Relaxed surfaces of Ba2SnTiO6 (Fm-3m)

Miller indices refer to the conventional cell with roughly a = 8.1 Å. A slab's termination, or an adsorbate's site, needn't be the most stable one. Unless it was free, the lattice is the bulk crystal's, which may come from another functional.

A (210) slab (12 Ba, 36 O, 6 Sn and 6 Ti atoms), relaxed in r2SCAN:
60
Lattice="8.1237 0 0 -4.0619 9.0826 0 0 0 26.6991" pbc="T T F"
O 0.44 6.604 6.933
Ba 1.935 8.435 7.774
O 2.891 4.936 8.093
O -2.2 5.328 8.468
Sn -0.256 5.844 8.51
O -0.156 1.161 8.817
O 4.204 0.98 8.879
Ti 4.171 5.605 9.007
Ba 2.014 2.687 9.381
O 3.819 7.334 9.536
Ba 6.157 2.765 9.733
O 0.039 7.383 9.778
O 0.158 4.536 9.925
Ti 4.035 0.149 10.439
Sn 0.001 0.103 10.49
O 2.054 0.053 10.647
O 4.071 4.657 10.605
O 6.039 0.039 10.693
O 4.034 1.867 11.448
Ba 1.9 6.406 11.497
O -0.002 1.905 11.634
Ba -1.92 6.454 11.566
O 1.935 3.707 12.403
Sn 4.048 3.663 12.417
O 6.191 3.709 12.352
O 4.077 8.115 12.389
O -0.026 8.173 12.499
Ti 0.025 3.518 12.638
Ba 2.127 0.92 13.346
O -0.021 5.404 13.275
Ba 5.997 0.897 13.353
O 4.082 5.495 13.424
Ti 4.037 7.382 14.061
O 4.087 2.726 14.2
O -0.015 2.784 14.31
O -2.129 7.19 14.347
Sn 0.014 7.237 14.282
O 2.126 7.192 14.296
Ba 5.982 4.446 15.133
O 4.064 8.994 15.065
Ba 2.162 4.493 15.202
O 0.028 9.032 15.251
O 2.085 1.777 16.006
O 6.069 1.764 16.053
O -0.009 6.242 16.095
Sn -0.001 1.714 16.209
Ti 4.089 1.668 16.26
O 3.904 6.363 16.774
O 4.023 3.516 16.921
Ba -2.095 8.134 16.966
O 0.243 3.566 17.163
Ba 2.048 8.212 17.318
Ti -0.109 5.294 17.692
O 3.92 0.837 17.82
O 0.156 0.656 17.882
Sn 4.318 5.055 18.189
O -1.862 5.571 18.231
O 1.171 5.963 18.606
Ba 2.127 2.464 18.925
O 3.622 4.295 19.766

A (210) slab (12 Ba, 36 O, 6 Sn and 6 Ti atoms), relaxed in r2SCAN with the first 20 atoms held:
60
Lattice="8.1237 0 0 -4.0619 9.0826 0 0 0 25.8546" pbc="T T F"
O 4.062 3.591 11.533
O 0 3.676 11.576
Ba -2.031 8.174 11.554
Ba 2.031 8.174 11.554
O 4.062 0.93 12.42
O 0 0.887 12.505
O -1.983 5.45 12.463
Ti 0 5.45 12.463
O 1.983 5.45 12.463
Sn 4.062 5.45 12.463
O 0 7.224 13.35
Ba 2.031 2.725 13.371
Ba 6.093 2.725 13.371
O 4.062 7.309 13.392
O 0 4.563 14.237
Ti 0 0 14.279
O 1.983 0 14.279
Sn 4.062 0 14.279
O 6.14 0 14.279
O 4.062 4.52 14.322
O 0 5.528 7.934
Ba 2.013 0.983 8.145
Ba 6.11 0.983 8.145
O 4.062 5.629 8.051
O -2.123 7.49 8.727
O 2.123 7.49 8.727
O 0 2.618 8.775
O 4.062 2.563 8.898
Sn 0 7.194 8.874
Ti 4.062 7.105 8.95
Ba -1.983 4.514 9.405
Ba 1.983 4.514 9.405
O 0 9.079 9.517
O 0 0.023 9.647
O 2.093 1.788 10.633
O 6.031 1.788 10.633
Sn 0 1.842 10.658
Ti 4.062 1.956 10.653
O 0 6.373 10.731
O 4.062 6.397 10.654
O 0 1.714 15.082
Ba -2.071 6.216 15.109
Ba 2.071 6.216 15.109
O 4.062 1.781 15.208
O 2.062 3.609 15.997
O 6.061 3.609 15.997
Sn 0 3.551 16.158
O 4.062 8.252 16.218
Ti 4.062 3.521 16.262
O 0 8.144 16.304
O 4.062 5.397 16.939
O 0 5.541 17.028
Ba 2.01 1.078 17.119
Ba 6.114 1.078 17.119
O 4.062 2.585 17.729
Ti 0 7.101 17.741
O 0 2.431 17.778
Sn 4.062 7.094 17.806
O -1.994 7.405 18.2
O 1.994 7.405 18.2

A (211) slab (14 Ba, 42 O, 7 Sn and 7 Ti atoms), relaxed in r2SCAN:
70
Lattice="5.7443 0 0 0 14.0707 0 0 0 27.4466" pbc="T T F"
O 0.084 3.617 7.4
O 0.081 10.792 7.658
Ba 0.081 1.32 8.532
Ba 0.082 8.385 8.607
O 2.956 1.407 8.874
Sn 0.082 4.802 8.859
O 2.953 8.333 8.91
Ti 0.082 11.826 9.034
O 1.538 5.956 9.496
O 4.37 5.957 9.495
O 1.526 12.867 9.48
O 4.384 12.868 9.482
Ti 2.954 7.175 10.236
Sn 2.954 0.07 10.32
O 0.081 3.453 10.365
Ba 2.954 3.531 10.438
O 0.083 10.534 10.37
Ba 2.954 10.561 10.447
O 1.531 8.206 11.195
O 4.377 8.206 11.194
O 1.452 1.172 11.295
O 4.457 1.172 11.296
Ti 0.082 2.317 12.054
Ba 0.082 5.886 12.095
O 2.954 5.873 12.063
Sn 0.082 9.349 12.08
O 2.954 12.863 12.068
Ba 0.081 12.968 12.13
O 1.472 3.484 12.833
O 4.437 3.484 12.833
O 1.551 10.584 12.896
O 4.359 10.585 12.896
O 0.083 1.208 13.702
Ba 2.954 1.219 13.736
Sn 2.954 4.69 13.723
O 0.083 8.172 13.745
Ba 2.954 8.162 13.711
Ti 2.953 11.726 13.723
O 1.472 5.897 14.614
O 4.437 5.897 14.614
O 1.551 12.867 14.55
O 4.359 12.867 14.55
Ba 0.081 10.483 15.317
Sn 0.082 0.032 15.366
Ba 0.082 3.495 15.351
O 2.954 3.508 15.384
Ti 0.082 7.064 15.393
O 2.954 10.588 15.378
O 1.452 8.209 16.151
O 4.457 8.209 16.15
O 1.531 1.175 16.251
O 4.377 1.174 16.252
Ba 2.954 5.85 17.009
Ba 2.954 12.89 16.999
O 0.081 5.927 17.081
Sn 2.954 9.311 17.126
O 0.083 12.917 17.076
Ti 2.954 2.205 17.211
O 1.538 3.425 17.95
O 4.37 3.424 17.951
O 1.526 10.584 17.966
O 4.384 10.584 17.965
Ti 0.082 11.626 18.412
O 2.953 1.048 18.537
Sn 0.082 4.578 18.587
O 2.956 7.974 18.572
Ba 0.082 0.995 18.839
Ba 0.081 8.06 18.915
O 0.081 12.659 19.788
O 0.084 5.764 20.046

A (100) slab (6 Ba, 18 O, 3 Sn and 3 Ti atoms), relaxed in r2SCAN with the first 10 atoms held:
30
Lattice="5.7443 0 0 0 5.7443 0 0 0 26.0022" pbc="T T F"
Ba 2.872 0 12.009
Ba 0 2.872 12.009
O 2.872 2.872 11.962
O 0 0 12.057
Ti 0 0 14.04
O 1.402 1.402 14.04
O 4.342 1.402 14.04
Sn 2.872 2.872 14.04
O 1.402 4.342 14.04
O 4.342 4.342 14.04
O 0 0 7.902
Ba 2.872 0 8.049
Ba 0 2.872 8.049
O 2.872 2.872 8.028
O 1.468 1.468 9.947
O 4.277 1.468 9.947
Ti 2.872 2.872 9.908
O 1.468 4.277 9.947
O 4.277 4.277 9.947
Sn 0 0 9.956
O 0 0 16.016
Ba 2.872 0 16.146
Ba 0 2.872 16.146
O 2.872 2.872 16.136
Ti 2.872 2.872 17.983
Sn 0 0 18.061
O 1.474 1.474 18.102
O 4.271 1.474 18.102
O 1.474 4.271 18.102
O 4.271 4.271 18.102

A (110) slab (8 Ba, 24 O, 4 Sn and 4 Ti atoms), relaxed in r2SCAN:
40
Lattice="5.7443 0 0 0 8.1237 0 0 0 27.3559" pbc="T T F"
O 1.603 0 8.132
O 4.218 4.062 8.278
Ba 2.843 2.022 9.217
Ba 2.843 6.101 9.217
Sn 0.163 0 9.425
O 0.029 2.106 9.405
O 0.029 6.018 9.405
Ti 5.482 4.062 9.474
O 4.216 0 10.558
O 1.587 4.062 10.609
O 1.429 0 11.022
O 4.459 4.062 10.993
O 2.903 1.971 12.236
Ba 5.743 2.02 12.243
Sn 2.831 4.062 12.228
Ba 5.743 6.103 12.243
O 2.903 6.153 12.236
Ti 2.869 0 12.267
O 4.403 0 13.534
O 1.278 4.062 13.612
O 1.594 0 13.744
O 4.214 4.062 13.822
Sn 0.041 0 15.128
Ba 2.874 2.041 15.113
O 5.714 2.091 15.12
Ti 0.003 4.062 15.089
O 5.714 6.033 15.12
Ba 2.874 6.082 15.113
O 1.443 4.062 16.334
O 4.158 0 16.363
O 1.285 0 16.747
O 4.4 4.062 16.798
Ti 3.134 0 17.882
Sn 2.709 4.062 17.931
O 2.843 1.956 17.951
O 2.843 6.168 17.951
Ba 0.029 2.04 18.139
Ba 0.029 6.084 18.139
O 4.398 0 19.078
O 1.269 4.062 19.223
